Relaxed point defects in LuTa3O9 (P21/m)

Each is one defect in a periodic cell, named by the atoms that it adds and removes. Nearby atoms may have rearranged, and its site needn't be the most stable one. Unless it was free, the lattice is the bulk crystal's, which may come from another functional.

Lu in place of one O atom (Lu9O71Ta24, charge +3), loosely relaxed in r2SCAN:
104
Lattice="-0.3617 7.4065 8.2106 0.3617 7.4065 -8.2106 -10.3833 7.4065 0.0001" pbc="T T T"
Ta -4.824 11.094 -8.199
O -0.494 7.921 -6.438
O -5.642 10.578 -6.424
Ta -2.222 7.341 -5.718
Ta -7.36 11.122 -5.73
Ta -2.223 11.175 -5.717
O -2.776 9.258 -5.629
Ta -7.415 14.599 -5.568
O -6.553 12.899 -5.329
Lu -10.031 16.666 -4.658
Lu -4.792 9.258 -4.595
O -3.67 7.089 -4.352
O -3.671 11.428 -4.352
O -8.861 11.469 -4.377
O -8.928 14.497 -4.373
O -1.151 7.748 -3.815
O -6.361 10.751 -3.828
O -1.152 10.769 -3.815
O -6.382 15.136 -3.836
Lu -0.053 5.548 -3.544
Lu -5.177 12.94 -3.53
O -8.564 16.665 -2.886
O -8.562 9.258 -2.85
O -3.356 9.258 -2.806
Ta -7.869 11.096 -2.558
O -7.259 12.981 -2.579
O -2.077 5.544 -2.549
Ta -2.591 7.472 -2.483
Ta -2.592 11.045 -2.483
O -2.077 12.972 -2.549
Ta -7.849 14.889 -2.427
O -4.361 6.906 -1.78
O -9.589 11.607 -1.776
O -4.361 11.611 -1.781
O -9.569 14.315 -1.755
O -4.393 14.31 -1.776
O -9.569 19.013 -1.754
O -1.701 3.223 -0.969
O -6.903 7.804 -0.983
O -6.903 10.712 -0.984
O -1.65 7.833 -0.935
O -1.65 10.683 -0.936
O -6.878 15.275 -0.931
O -6.877 18.054 -0.931
O -9.745 9.258 -0.237
O -4.838 9.258 -0.158
O -9.764 16.663 -0.153
O -4.621 16.665 -0.205
Ta -0.101 3.729 -0.012
Ta -5.115 7.313 -0.023
Ta -5.115 11.204 -0.023
Ta -10.371 14.837 0.041
Ta -5.185 14.83 0.01
Ta -0.101 14.782 -0.011
Ta -10.369 18.486 0.04
O -5.798 5.538 0.191
O -0.519 5.546 0.233
O -5.798 12.978 0.191
O -0.52 12.969 0.233
Lu -7.667 9.259 0.484
O -3.534 4.165 0.969
O -3.524 6.963 0.982
O -8.721 7.222 1.02
O -8.721 11.295 1.021
O -3.524 11.552 0.982
O -8.705 14.324 0.998
O -3.534 14.351 0.968
O -8.706 19.004 0.998
O -6.152 7.916 1.705
O -6.151 10.601 1.704
O -0.857 3.189 1.772
O -0.826 7.911 1.802
O -0.826 10.604 1.801
O -6.003 15.344 1.786
Ta -2.56 7.357 2.527
Ta -2.558 11.158 2.526
Ta -7.721 14.801 2.48
O -3.175 9.258 2.564
Ta -7.777 11.324 2.641
O -8.372 16.664 2.556
O -1.837 5.554 2.874
O -6.913 13.023 2.882
O -1.837 12.962 2.874
Lu -5.277 9.26 3.503
Lu -10.394 16.664 3.594
O -4.055 7.06 3.836
O -9.289 11.428 3.838
O -4.054 11.455 3.836
O -9.222 14.454 3.833
O -1.543 7.748 4.382
O -6.744 10.788 4.375
O -1.543 10.767 4.381
O -6.722 15.171 4.383
Lu -0.415 5.563 4.666
Lu -5.536 12.983 4.681
O -3.779 9.258 5.325
O -7.619 12.941 5.632
Ta -3.044 7.481 5.714
Ta -3.045 11.035 5.713
Ta -8.231 14.827 5.653
Ta -8.21 11.034 5.784
O -4.754 11.613 6.435
O -9.95 14.314 6.435
O -2.062 7.886 7.242

Lu in place of one O atom (Lu9O71Ta24, charge +5), relaxed in r2SCAN:
104
Lattice="-0.3617 7.4065 8.2106 0.3617 7.4065 -8.2106 -10.3833 7.4065 0.0001" pbc="T T T"
O -8.399 14.261 -7.224
O -5.771 10.627 -6.507
O -0.447 7.943 -6.425
Ta -7.387 14.795 -5.765
Ta -2.17 7.361 -5.686
O -2.792 9.258 -5.651
Ta -2.17 11.155 -5.687
Ta -7.427 11.272 -5.6
O -6.65 12.996 -5.369
Lu -4.834 9.257 -4.672
Lu -10.01 16.664 -4.582
O -3.67 7.081 -4.368
O -3.669 11.435 -4.368
O -8.931 11.481 -4.393
O -8.873 14.493 -4.367
O -6.403 10.786 -3.889
O -6.367 15.16 -3.868
O -1.165 7.736 -3.836
O -1.166 10.78 -3.837
Lu -0.05 5.573 -3.571
Lu -5.175 12.967 -3.574
O -8.583 9.258 -2.895
O -3.371 9.258 -2.861
O -8.576 16.664 -2.739
O -7.252 12.931 -2.605
Ta -7.841 14.815 -2.572
O -2.05 5.563 -2.538
Ta -2.646 7.476 -2.478
Ta -2.646 11.04 -2.478
O -2.05 12.953 -2.538
Ta -7.866 11.04 -2.444
O -4.373 6.911 -1.791
O -4.372 11.605 -1.791
O -4.332 14.296 -1.811
O -9.573 11.619 -1.742
O -9.561 14.311 -1.715
O -9.561 19.018 -1.715
O -1.623 3.223 -0.977
O -6.874 7.862 -0.964
O -1.571 7.919 -1
O -1.57 10.597 -1.001
O -6.874 10.654 -0.964
O -6.847 15.159 -1.025
O -6.846 18.169 -1.025
O -9.663 9.258 -0.179
O -4.614 9.258 -0.211
Ta -5.051 3.836 -0.055
Ta -5.051 14.681 -0.056
O -4.929 16.665 -0.138
Ta -0.138 7.131 0.015
Ta -5.187 7.43 -0.012
Ta -10.366 7.51 0.024
Ta -10.365 11.006 0.024
Ta -5.187 11.087 -0.012
Ta -0.138 11.385 0.016
O -5.777 5.568 0.189
O -5.777 12.948 0.189
O -0.719 5.459 0.26
O -0.719 13.058 0.261
Lu -7.395 16.664 0.419
O -3.521 6.956 0.933
O -3.521 11.56 0.934
O -8.752 14.812 0.883
O -8.752 18.518 0.883
O -3.474 4.145 0.96
O -8.76 11.661 0.987
O -3.474 14.372 0.96
O -0.833 7.91 1.713
O -0.832 10.607 1.713
O -6.133 15.296 1.704
O -0.809 3.167 1.785
O -6.029 7.923 1.76
O -6.029 10.594 1.76
Ta -7.749 11.128 2.446
Ta -2.584 7.346 2.466
O -8.386 9.258 2.526
Ta -2.584 11.17 2.466
O -3.124 9.258 2.556
Ta -7.789 14.651 2.61
O -8.274 16.665 2.596
O -7.011 12.927 2.842
O -1.825 5.558 2.856
O -1.824 12.958 2.856
Lu -10.383 16.665 3.516
Lu -5.161 9.258 3.585
O -4.023 7.08 3.825
O -9.235 11.43 3.843
O -4.022 11.437 3.826
O -9.293 14.443 3.817
O -6.729 10.763 4.343
O -6.766 15.136 4.322
O -1.506 7.744 4.357
O -1.505 10.771 4.357
Lu -0.414 5.536 4.638
Lu -5.537 12.954 4.638
O -3.72 9.258 5.375
Ta -8.203 11.108 5.639
O -7.614 12.991 5.606
Ta -2.932 7.482 5.692
Ta -2.931 11.034 5.692
Ta -8.228 14.883 5.767
O -4.693 11.626 6.4
O -9.936 14.303 6.469
O -1.986 7.887 7.235

Lu in place of one O atom (Lu9O71Ta24, charge -1), loosely relaxed in r2SCAN:
104
Lattice="-0.3617 7.4065 8.2106 0.3617 7.4065 -8.2106 -10.3833 7.4065 0.0001" pbc="T T T"
O -8.367 14.348 -7.226
O -0.487 7.871 -6.504
O -5.649 10.589 -6.417
Ta -2.211 7.338 -5.748
Ta -7.361 11.146 -5.697
Ta -2.211 11.178 -5.747
Ta -7.318 14.741 -5.729
O -2.759 9.258 -5.626
O -6.629 12.946 -5.369
Lu -9.911 16.665 -5.05
Lu -4.803 9.256 -4.659
O -3.663 7.044 -4.361
O -8.846 11.472 -4.374
O -3.663 11.471 -4.361
O -8.838 14.592 -4.414
O -6.337 10.738 -3.856
O -6.311 15.168 -3.915
O -1.105 7.828 -3.781
O -1.105 10.688 -3.781
Lu 0.071 5.64 -3.533
Lu -5.276 13.034 -3.53
O -3.364 9.257 -2.859
O -8.551 9.257 -2.847
O -2.005 5.559 -2.561
O -7.219 12.917 -2.57
O -2.006 12.956 -2.561
Ta -7.894 15.338 -2.595
Ta -7.894 17.988 -2.596
Ta -2.716 7.406 -2.512
Ta -7.77 11.107 -2.477
Ta -2.717 11.109 -2.513
Lu -0.247 9.257 -2.148
O -4.4 6.873 -1.789
O -4.4 11.643 -1.789
O -9.556 11.667 -1.784
O -4.352 14.318 -1.793
O -9.631 14.592 -1.786
O -9.63 18.737 -1.786
O -1.639 3.246 -0.971
O -1.659 7.853 -1.017
O -1.659 10.662 -1.018
O -6.85 15.236 -0.974
O -6.849 18.093 -0.975
O -6.84 7.855 -0.931
O -6.84 10.66 -0.932
O -9.792 9.258 -0.17
O -4.573 9.258 -0.205
O -4.558 16.664 -0.177
Ta -10.33 11.112 -0.052
Ta -5.271 14.851 -0.061
O -9.965 16.664 -0.071
Ta -5.27 18.478 -0.06
Ta -5.179 7.412 0.021
Ta -5.179 11.104 0.021
Ta -10.368 14.716 0.122
Ta -10.368 18.612 0.122
O -0.631 5.539 0.175
O -5.683 5.564 0.234
O -5.683 12.951 0.235
O -0.631 12.976 0.174
O -3.526 4.142 0.985
O -3.462 6.985 0.971
O -3.463 11.531 0.971
O -8.729 11.574 0.985
O -8.69 14.331 0.976
O -3.527 14.374 0.984
O -8.69 18.996 0.976
O -0.849 3.239 1.707
O -5.949 7.91 1.783
O -5.949 10.605 1.784
O -6.012 15.331 1.794
O -0.787 7.874 1.851
O -0.787 10.641 1.85
O -8.244 9.258 2.404
Ta -2.543 7.334 2.522
Ta -7.68 11.181 2.482
Ta -2.543 11.181 2.522
Ta -7.724 14.775 2.514
O -8.362 16.664 2.545
O -3.099 9.258 2.583
O -6.99 12.976 2.842
O -1.787 5.531 2.912
O -1.787 12.984 2.911
Lu -5.146 9.257 3.571
Lu -10.345 16.664 3.655
O -4.011 7.064 3.845
O -9.199 11.331 3.796
O -4.01 11.452 3.845
O -9.208 14.45 3.837
O -6.672 10.754 4.295
O -1.504 7.748 4.406
O -1.504 10.767 4.405
O -6.699 15.183 4.355
Lu -0.292 5.469 4.681
Lu -5.638 12.888 4.682
O -3.711 9.258 5.355
O -7.581 13.004 5.642
Ta -2.975 7.466 5.734
Ta -2.974 11.049 5.734
Ta -8.132 14.815 5.735
O -4.713 11.604 6.417
O -9.918 14.255 6.427
O -2.001 7.863 7.24
Ta -10.692 14.81 8.16

Lu in place of one O atom (Lu9O71Ta24, charge +4, atomic moments summing to 0.5 μB), loosely relaxed in r2SCAN:
104
Lattice="-0.3617 7.4065 8.2106 0.3617 7.4065 -8.2106 -10.3833 7.4065 0.0001" pbc="T T T"
O -8.375 14.297 -7.233
O -5.793 10.596 -6.521
O -0.451 7.928 -6.425
Ta -7.376 14.797 -5.763
Ta -2.18 7.356 -5.693
O -2.791 9.258 -5.656
Ta -2.181 11.16 -5.693
Ta -7.411 11.285 -5.591
O -6.621 13.003 -5.36
Lu -4.841 9.256 -4.685
Lu -10.016 16.666 -4.603
O -3.68 7.077 -4.383
O -3.68 11.438 -4.382
O -8.918 11.478 -4.373
O -8.864 14.479 -4.38
O -6.39 10.78 -3.871
O -6.357 15.162 -3.863
O -1.17 7.741 -3.841
O -1.171 10.776 -3.841
Lu -0.047 5.573 -3.565
Lu -5.172 12.97 -3.562
O -8.574 9.258 -2.884
O -3.39 9.258 -2.88
O -8.561 16.665 -2.809
O -7.245 12.938 -2.597
Ta -7.843 14.823 -2.575
O -2.061 5.565 -2.55
Ta -2.65 7.481 -2.483
Ta -2.651 11.035 -2.482
O -2.062 12.951 -2.549
Ta -7.861 11.042 -2.44
O -4.375 6.909 -1.791
O -4.375 11.607 -1.791
O -4.347 14.303 -1.806
O -9.57 11.623 -1.749
O -9.566 14.324 -1.748
O -9.566 19.006 -1.749
O -1.638 3.247 -0.966
O -6.872 7.861 -0.956
O -1.608 7.921 -1.002
O -1.608 10.596 -1.002
O -6.871 10.655 -0.956
O -6.868 15.192 -1.016
O -6.867 18.138 -1.016
O -9.719 9.258 -0.184
O -4.618 9.258 -0.21
O -4.863 16.664 -0.161
Ta -5.079 3.807 -0.05
Ta -0.098 7.24 0.006
Ta -5.184 7.423 -0.011
Ta -10.372 7.477 0.024
Ta -10.372 11.04 0.024
Ta -5.183 11.094 -0.011
Ta -0.097 11.276 0.006
Ta -5.08 14.709 -0.05
O -0.637 5.517 0.236
O -5.779 5.565 0.187
O -5.779 12.951 0.186
O -0.636 13 0.237
Lu -7.578 16.665 0.412
O -3.518 6.956 0.939
O -3.518 11.561 0.939
O -8.717 14.652 0.93
O -8.717 18.678 0.931
O -3.499 4.145 0.964
O -8.737 11.626 0.979
O -3.499 14.372 0.964
O -0.827 7.916 1.739
O -0.827 10.6 1.738
O -6.155 15.326 1.689
O -0.813 3.182 1.786
O -6.015 7.926 1.765
O -6.015 10.591 1.765
Ta -7.738 11.126 2.448
Ta -2.575 7.346 2.467
O -8.375 9.258 2.53
Ta -2.573 11.17 2.467
O -3.124 9.258 2.559
Ta -7.774 14.637 2.619
O -8.32 16.665 2.574
O -1.824 5.557 2.855
O -6.983 12.92 2.851
O -1.822 12.96 2.855
Lu -10.381 16.664 3.529
Lu -5.156 9.258 3.584
O -4.021 7.079 3.827
O -9.226 11.445 3.83
O -4.019 11.437 3.827
O -9.281 14.445 3.837
O -6.719 10.761 4.348
O -6.752 15.142 4.339
O -1.508 7.741 4.368
O -1.507 10.774 4.368
Lu -0.412 5.537 4.644
Lu -5.532 12.95 4.648
O -3.718 9.258 5.373
Ta -8.205 11.101 5.636
O -7.606 12.985 5.613
Ta -2.942 7.477 5.698
Ta -2.941 11.039 5.698
Ta -8.223 14.88 5.77
O -4.708 11.62 6.405
O -9.932 14.3 6.461
O -2.001 7.862 7.245

Lu in place of one O atom (Lu9O71Ta24, charge +6, atomic moments summing to 0.8 μB), loosely relaxed in r2SCAN:
104
Lattice="-0.3617 7.4065 8.2106 0.3617 7.4065 -8.2106 -10.3833 7.4065 0.0001" pbc="T T T"
O -8.395 14.264 -7.224
O -5.748 10.622 -6.548
O -0.45 7.942 -6.424
Ta -7.382 14.797 -5.77
Ta -2.172 7.362 -5.69
O -2.797 9.258 -5.66
Ta -2.171 11.154 -5.69
Ta -7.427 11.27 -5.597
O -6.638 12.993 -5.383
Lu -4.822 9.259 -4.661
Lu -10.008 16.664 -4.583
O -3.671 7.086 -4.365
O -3.67 11.43 -4.365
O -8.924 11.486 -4.404
O -8.862 14.491 -4.361
O -6.397 10.787 -3.899
O -6.361 15.152 -3.873
O -1.168 7.733 -3.843
O -1.169 10.782 -3.843
Lu -0.053 5.573 -3.569
Lu -5.172 12.967 -3.583
O -8.574 9.258 -2.909
O -3.371 9.258 -2.858
O -8.559 16.665 -2.73
O -7.241 12.928 -2.595
Ta -7.835 14.813 -2.579
O -2.055 5.56 -2.535
Ta -2.643 7.473 -2.478
Ta -2.643 11.042 -2.477
O -2.056 12.956 -2.535
Ta -7.862 11.037 -2.442
O -4.374 6.912 -1.78
O -4.373 11.605 -1.779
O -4.341 14.281 -1.782
O -9.565 11.616 -1.744
O -9.547 14.313 -1.712
O -9.548 19.016 -1.712
O -1.624 3.223 -0.97
O -6.857 7.895 -0.975
O -1.568 7.916 -1.001
O -6.856 10.621 -0.975
O -1.566 10.6 -1.002
O -6.799 15.184 -1.04
O -6.799 18.145 -1.04
O -9.659 9.258 -0.18
O -4.525 9.258 -0.229
O -4.923 16.664 -0.143
Ta -5.116 3.993 -0.035
Ta -0.136 7.13 0.017
Ta -10.366 7.512 0.024
Ta -5.174 7.486 -0.016
Ta -10.365 11.004 0.024
Ta -5.174 11.03 -0.016
Ta -0.136 11.386 0.017
Ta -5.117 14.523 -0.035
O -5.867 5.643 0.203
O -5.868 12.872 0.203
O -0.718 5.457 0.259
O -0.719 13.059 0.26
Lu -7.411 16.664 0.408
O -3.542 6.94 0.942
O -3.541 11.575 0.942
O -8.744 14.815 0.879
O -8.743 18.515 0.879
O -3.516 4.139 0.965
O -8.757 11.658 0.986
O -3.516 14.376 0.965
O -6.024 7.944 1.748
O -0.836 7.905 1.716
O -6.024 10.573 1.748
O -0.835 10.611 1.716
O -6.111 15.3 1.663
O -0.811 3.168 1.786
Ta -7.743 11.125 2.441
Ta -2.589 7.345 2.468
O -8.381 9.258 2.528
Ta -2.588 11.171 2.469
O -3.128 9.259 2.555
Ta -7.789 14.653 2.614
O -8.256 16.665 2.589
O -7 12.93 2.828
O -1.834 5.557 2.854
O -1.834 12.96 2.855
Lu -10.39 16.664 3.512
Lu -5.16 9.259 3.6
O -4.023 7.085 3.836
O -9.223 11.432 3.849
O -4.022 11.432 3.836
O -9.287 14.437 3.806
O -6.723 10.771 4.338
O -6.759 15.136 4.311
O -1.512 7.746 4.364
O -1.512 10.769 4.364
Lu -0.417 5.536 4.64
Lu -5.534 12.957 4.628
O -3.741 9.258 5.404
Ta -8.197 11.11 5.631
O -7.603 12.995 5.616
Ta -2.936 7.484 5.704
Ta -2.935 11.033 5.703
Ta -8.224 14.886 5.769
O -4.702 11.641 6.428
O -9.928 14.307 6.466
O -1.987 7.887 7.241

Lu in place of one Ta atom (Lu9O72Ta23, charge -2), loosely relaxed in r2SCAN:
104
Lattice="-0.3617 7.4065 8.2106 0.3617 7.4065 -8.2106 -10.3833 7.4065 0.0001" pbc="T T T"
Ta -9.994 14.795 -8.187
O -8.331 14.385 -7.248
O -0.466 7.897 -6.431
O -5.652 10.599 -6.449
Ta -2.201 7.34 -5.719
Ta -7.382 11.156 -5.722
Ta -2.191 11.172 -5.727
Ta -7.393 14.756 -5.661
O -2.772 9.263 -5.639
O -6.645 12.944 -5.372
Lu -10.028 16.655 -4.658
Lu -4.815 9.241 -4.649
O -8.918 14.462 -4.46
O -3.673 7.065 -4.365
O -8.852 11.447 -4.382
O -3.67 11.456 -4.384
O -6.348 10.713 -3.865
O -6.27 15.146 -3.948
O -1.167 7.759 -3.811
O -1.157 10.777 -3.833
Lu 0 5.571 -3.557
Lu -5.207 12.995 -3.584
O -8.568 9.248 -2.882
O -3.371 9.261 -2.866
O -8.7 16.804 -2.918
O -2.054 5.555 -2.562
O -7.147 12.858 -2.55
O -2.053 12.964 -2.564
Ta -2.641 7.467 -2.472
Ta -7.791 11.064 -2.486
Ta -2.64 11.056 -2.498
Lu -7.836 14.912 -2.426
O -4.378 6.901 -1.801
O -9.548 11.585 -1.775
O -4.37 11.608 -1.794
O -9.767 14.243 -1.763
O -4.379 14.327 -1.792
O -9.565 19.07 -1.766
O -1.667 3.262 -0.981
O -6.854 7.844 -0.98
O -6.849 10.613 -0.957
O -1.666 10.675 -0.981
O -6.84 18.069 -1.008
O -1.75 7.854 -0.907
O -6.836 15.345 -0.69
O -4.598 9.249 -0.201
O -9.836 9.253 -0.172
O -9.849 16.649 -0.193
O -4.535 16.683 -0.167
Ta -0.02 7.367 -0.053
Ta 0.001 3.704 -0.007
Ta -5.2 7.411 0.013
Ta -5.194 11.105 -0.005
Ta -5.228 14.847 -0.012
Ta -10.373 18.508 -0.016
Ta -5.187 18.493 -0.015
O -5.726 5.546 0.173
O -5.7 12.943 0.206
O -0.562 12.951 0.213
O -0.608 5.524 0.257
O -8.704 11.551 0.946
O -3.52 4.156 0.97
O -3.525 6.959 0.98
O -3.501 11.52 0.958
O -3.497 14.347 0.996
O -8.754 14.355 0.987
O -8.704 18.937 0.957
O -6.02 7.916 1.736
O -0.823 3.194 1.785
O -0.827 7.917 1.813
O -6.009 10.61 1.778
O -0.812 10.614 1.785
O -5.971 15.307 1.859
Ta -2.537 7.352 2.484
Ta -7.755 11.176 2.483
Ta -2.544 11.17 2.485
Ta -7.738 14.753 2.472
O -8.34 16.655 2.542
O -8.338 9.275 2.557
O -3.136 9.261 2.57
O -6.994 12.964 2.847
O -1.815 5.553 2.875
O -1.814 12.959 2.881
Lu -5.184 9.246 3.539
Lu -10.366 16.654 3.559
O -4.006 7.068 3.836
O -9.219 11.532 3.792
O -4.025 11.464 3.827
O -9.218 14.476 3.823
O -1.507 7.747 4.395
O -6.717 10.775 4.362
O -1.514 10.759 4.379
O -6.711 15.152 4.38
Lu -0.373 5.575 4.647
Lu -5.571 12.971 4.648
O -3.733 9.261 5.337
O -7.612 12.975 5.624
Ta -3 7.471 5.732
Ta -8.213 11.044 5.694
Ta -2.995 11.053 5.707
Ta -8.192 14.881 5.713
O -4.73 11.606 6.41
O -9.926 14.318 6.427
O -2.02 7.832 7.242

Lu in place of one Ta atom (Lu9O72Ta23, charge -1, atomic moments summing to 0.9 μB), loosely relaxed in r2SCAN:
104
Lattice="-0.3617 7.4065 8.2106 0.3617 7.4065 -8.2106 -10.3833 7.4065 0.0001" pbc="T T T"
Ta -9.983 14.787 -8.193
O -8.329 14.386 -7.235
O -5.659 10.598 -6.458
O -0.451 7.898 -6.415
Ta -2.159 7.348 -5.673
Ta -7.391 11.163 -5.721
Ta -2.193 11.164 -5.735
O -2.773 9.252 -5.637
Ta -7.394 14.758 -5.647
O -6.639 12.947 -5.37
Lu -10.014 16.665 -4.652
Lu -4.815 9.243 -4.648
O -3.665 7.058 -4.359
O -8.852 11.453 -4.378
O -3.673 11.451 -4.392
O -8.9 14.469 -4.427
O -6.347 10.726 -3.862
O -6.265 15.144 -3.93
O -1.169 7.759 -3.814
O -1.165 10.771 -3.848
Lu -5.206 12.99 -3.588
Lu 0.006 5.568 -3.541
O -8.567 9.253 -2.886
O -3.375 9.258 -2.863
O -8.692 16.799 -2.907
O -2.054 5.556 -2.558
O -2.047 12.96 -2.572
Ta -2.654 7.463 -2.462
Ta -7.788 11.067 -2.487
Ta -2.636 11.055 -2.503
O -7.14 12.868 -2.521
Lu -7.823 14.921 -2.404
O -4.384 6.896 -1.785
O -9.548 11.587 -1.777
O -4.369 11.604 -1.782
O -9.756 14.253 -1.764
O -4.351 14.287 -1.759
O -9.58 19.075 -1.777
O -1.671 3.265 -0.98
O -6.847 7.851 -0.983
O -6.842 10.599 -0.962
O -1.675 10.677 -0.979
O -6.867 18.094 -1.012
O -1.749 7.855 -0.907
O -6.706 15.481 -0.697
O -9.836 9.253 -0.167
O -4.58 9.252 -0.203
O -4.668 16.633 -0.24
O -9.849 16.655 -0.192
Ta -0.023 7.366 -0.054
Ta -5.25 3.769 -0.014
Ta -5.202 7.439 0.021
Ta -10.379 11.105 -0.013
Ta -5.188 11.071 -0.012
Ta -10.375 18.509 -0.023
Ta -5.131 14.704 0.051
O -5.785 5.564 0.185
O -5.798 12.931 0.186
O -0.566 12.957 0.217
O -0.591 5.53 0.268
O -3.543 4.068 0.934
O -8.702 11.552 0.941
O -8.69 14.392 0.92
O -3.544 6.929 0.979
O -3.532 11.554 0.97
O -3.455 14.357 0.995
O -8.712 18.944 0.959
O -6.017 7.923 1.739
O -0.829 3.193 1.781
O -0.826 7.907 1.812
O -6.007 10.608 1.768
O -0.824 10.613 1.781
O -5.946 15.271 1.86
Ta -2.545 7.351 2.477
Ta -7.752 11.175 2.474
Ta -2.549 11.167 2.483
Ta -7.734 14.757 2.461
O -8.329 16.658 2.541
O -8.332 9.275 2.561
O -3.145 9.259 2.555
O -7.001 12.963 2.843
O -1.835 5.546 2.861
O -1.813 12.953 2.888
Lu -5.182 9.248 3.554
Lu -10.367 16.655 3.554
O -4.005 7.072 3.84
O -9.228 11.524 3.786
O -4.029 11.456 3.833
O -9.213 14.479 3.807
O -1.506 7.741 4.385
O -6.719 10.782 4.36
O -1.526 10.754 4.376
O -6.707 15.155 4.374
Lu -0.373 5.581 4.633
Lu -5.578 12.969 4.641
O -3.738 9.255 5.353
O -7.616 12.985 5.617
Ta -2.984 7.469 5.726
Ta -8.228 11.057 5.676
Ta -3 11.056 5.709
Ta -8.189 14.889 5.705
O -4.738 11.61 6.426
O -9.923 14.324 6.425
O -2.018 7.835 7.244

Ta in place of one O atom (Lu8O71Ta25, charge +1), loosely relaxed in r2SCAN:
104
Lattice="-0.3617 7.4065 8.2106 0.3617 7.4065 -8.2106 -10.3833 7.4065 0.0001" pbc="T T T"
O -8.313 14.372 -7.21
O -0.479 7.895 -6.436
O -5.63 10.597 -6.429
Ta -2.202 7.34 -5.689
O -2.791 9.258 -5.659
Ta -2.201 11.176 -5.689
Ta -7.299 11.259 -5.653
Ta -7.397 14.795 -5.666
O -6.589 12.998 -5.34
Lu -10.078 16.663 -4.711
Lu -4.798 9.257 -4.64
O -3.691 7.06 -4.362
O -8.849 11.439 -4.419
O -3.69 11.455 -4.362
O -8.879 14.44 -4.382
O -1.192 7.747 -3.864
O -6.361 10.772 -3.855
O -1.192 10.768 -3.864
O -6.402 15.17 -3.773
Lu -0.029 5.518 -3.625
Lu -5.221 13.031 -3.5
O -8.635 16.664 -3.052
O -8.536 9.258 -2.923
O -3.379 9.258 -2.86
O -2.054 5.56 -2.565
O -2.054 12.956 -2.565
Ta -2.663 7.458 -2.487
Ta -7.847 11.063 -2.472
Ta -2.663 11.058 -2.487
O -7.286 12.984 -2.519
Ta -7.993 14.91 -2.42
O -9.715 14.199 -1.902
O -9.714 19.13 -1.902
O -4.376 6.902 -1.77
O -9.578 11.567 -1.802
O -4.375 11.615 -1.77
O -4.358 14.334 -1.782
O -1.646 3.302 -0.96
O -6.874 7.852 -0.966
O -1.633 7.94 -1.011
O -1.633 10.577 -1.011
O -6.873 10.665 -0.967
O -6.869 15.358 -0.893
O -6.869 17.972 -0.893
O -9.777 9.258 -0.158
O -4.663 9.259 -0.196
O -4.619 16.665 -0.171
Ta -10.375 14.85 -0.103
Ta -10.375 18.479 -0.102
Ta -5.094 3.735 -0.008
Ta -10.351 7.406 0.022
Ta -5.226 7.416 0.032
Ta -10.351 11.11 0.023
Ta -5.226 11.101 0.032
Ta -5.094 14.782 -0.008
O -5.777 5.539 0.171
O -0.379 5.579 0.247
O -0.379 12.938 0.247
O -5.777 12.978 0.171
Ta -8.111 16.665 0.209
O -3.527 6.963 0.933
O -3.529 11.554 0.935
O -8.639 14.592 0.928
O -8.639 18.737 0.929
O -3.499 4.18 0.967
O -8.675 11.551 1.001
O -3.499 14.337 0.966
O -0.846 7.915 1.73
O -0.846 10.601 1.731
O -0.841 3.214 1.774
O -6.006 7.911 1.812
O -6.006 10.606 1.812
O -5.991 15.325 1.782
Ta -2.564 7.368 2.446
Ta -2.564 11.148 2.447
O -8.334 16.664 2.385
O -8.365 9.258 2.539
Ta -7.758 11.127 2.544
O -3.173 9.258 2.561
Ta -7.661 14.663 2.557
O -1.848 5.568 2.845
O -1.848 12.948 2.845
O -6.951 12.924 2.871
Lu -10.352 16.663 3.488
Lu -5.196 9.258 3.635
O -4.028 7.08 3.846
O -4.028 11.437 3.847
O -9.241 11.482 3.829
O -9.211 14.483 3.791
O -1.505 7.76 4.356
O -6.764 10.753 4.438
O -1.505 10.756 4.356
O -6.723 15.15 4.356
Lu -0.391 5.59 4.585
Lu -5.584 12.891 4.712
O -3.709 9.258 5.376
Ta -2.949 7.472 5.7
Ta -2.949 11.045 5.7
O -7.649 12.938 5.691
Ta -8.209 14.86 5.738
Ta -8.355 11.012 5.79
O -4.72 11.589 6.429
O -9.941 14.355 6.408
O -2.008 7.809 7.25
